Relaxed structures: AlSb/InAs0.3125Sb0.6875 on In0.3125Ga0.6875Sb(001)

Each layer is strained to the substrate's lattice, and an alloy is one quasirandom cell.

Bulk InAs0.3125Sb0.6875, strained in its (001) plane (5 As, 16 In and 11 Sb atoms), relaxed in r2SCAN+rVV10:
32
Lattice="8.8247 0 0 0 8.8247 0 0 0 13.0999" pbc="T T T"
In 8.824 4.424 0.836
In 4.301 0.001 0.939
In 4.412 4.41 0.862
In 0.107 8.812 0.917
Sb 2.191 4.426 2.533
Sb 6.633 4.434 2.537
As 2.189 8.799 2.547
Sb 6.631 8.806 2.537
In 2.121 2.115 4.092
In 6.721 2.218 4.204
In 2.2 6.696 4.176
In 6.62 6.609 4.284
As 0.046 2.214 5.734
Sb 4.384 2.212 5.731
As 0.033 6.615 5.73
As 4.376 6.607 5.727
In 0.009 0 7.198
In 0.093 4.42 7.267
In 4.312 4.504 7.348
In 4.413 8.727 7.281
As 2.183 4.431 8.913
Sb 6.633 4.429 8.933
Sb 2.188 8.814 8.929
Sb 6.643 8.811 8.924
In 2.206 2.307 10.503
In 2.192 6.524 10.525
In 6.615 2.194 10.622
In 6.629 6.635 10.647
Sb 0.038 2.194 12.277
Sb 4.37 2.195 12.28
Sb 0.04 6.632 12.28
Sb 4.37 6.629 12.283

A superlattice of the two layers (24 Al, 9 As, 24 In and 39 Sb atoms), relaxed in r2SCAN:
96
Lattice="8.8247 0 0 0 8.8247 0 0 0 37.9266" pbc="T T T"
Al 0.02 4.419 0.668
Al 4.394 4.528 0.742
Al 0.004 8.819 0.704
Al 4.41 8.715 0.784
Sb 6.638 4.434 2.215
Sb 2.187 4.435 2.251
Sb 2.186 8.805 2.266
Sb 6.64 8.804 2.258
Al 6.619 2.215 3.746
Al 2.206 2.21 3.76
Al 2.181 6.617 3.804
Al 6.645 6.609 3.788
Sb 4.416 2.21 5.287
Sb 8.821 2.21 5.291
Sb 4.416 6.615 5.296
Sb 8.821 6.615 5.345
Al 4.414 0.002 6.823
Al 8.822 0.012 6.841
Al 4.413 4.411 6.827
Al 8.824 4.401 6.845
Sb 2.21 0.004 8.364
Sb 6.614 0.004 8.364
Sb 2.21 4.408 8.362
Sb 6.614 4.408 8.363
Al 2.208 2.21 9.897
Al 6.616 2.208 9.894
Al 2.207 6.615 9.892
Al 6.617 6.617 9.889
Sb 4.415 2.212 11.422
Sb 8.822 2.211 11.423
Sb 4.414 6.613 11.422
Sb 8.822 6.613 11.422
Al 0 0 12.943
Al 4.412 0.003 12.937
Al 4.42 4.409 12.962
Al 8.815 4.412 12.967
Sb 2.21 0.004 14.463
Sb 6.614 0.004 14.465
Sb 2.209 4.408 14.482
Sb 6.614 4.407 14.52
Al 2.205 2.198 16.01
Al 6.617 2.176 16.038
Al 2.22 6.625 15.991
Al 6.605 6.647 16.019
Sb 0.012 2.17 17.538
Sb 4.397 2.169 17.542
Sb 0.013 6.657 17.483
Sb 4.398 6.652 17.54
In 4.414 4.409 19.213
In 8.823 4.441 19.167
In 0.08 8.794 19.3
In 4.323 8.823 19.339
Sb 2.185 4.43 20.884
Sb 6.64 4.44 20.895
As 2.182 8.792 20.918
Sb 6.634 8.803 20.953
In 2.12 2.119 22.464
In 6.729 2.234 22.591
In 2.199 6.687 22.559
In 6.621 6.596 22.679
As 0.053 2.217 24.128
Sb 4.384 2.216 24.115
As 0.036 6.61 24.13
As 4.373 6.602 24.125
In 0.013 0 25.603
In 0.09 4.418 25.677
In 4.411 8.73 25.679
In 4.314 4.498 25.754
As 2.185 4.429 27.326
Sb 2.192 8.816 27.346
Sb 6.642 8.811 27.336
Sb 6.632 4.427 27.355
In 2.206 2.312 28.929
In 2.195 6.52 28.946
In 6.615 2.19 29.052
In 6.627 6.637 29.075
Sb 0.041 2.199 30.716
Sb 4.367 2.2 30.719
Sb 0.045 6.625 30.712
Sb 4.367 6.624 30.722
In 4.415 4.409 32.42
In 8.82 4.426 32.392
In 4.285 0.001 32.478
In 0.121 8.808 32.453
Sb 2.188 4.426 34.103
Sb 6.635 4.435 34.113
As 2.186 8.8 34.113
Sb 6.631 8.806 34.051
In 2.117 2.115 35.678
In 6.724 2.188 35.752
In 6.624 6.643 35.832
In 2.195 6.697 35.758
As 0.026 2.185 37.336
Sb 4.4 2.188 37.317
As 0.017 6.641 37.332
As 4.393 6.643 37.319
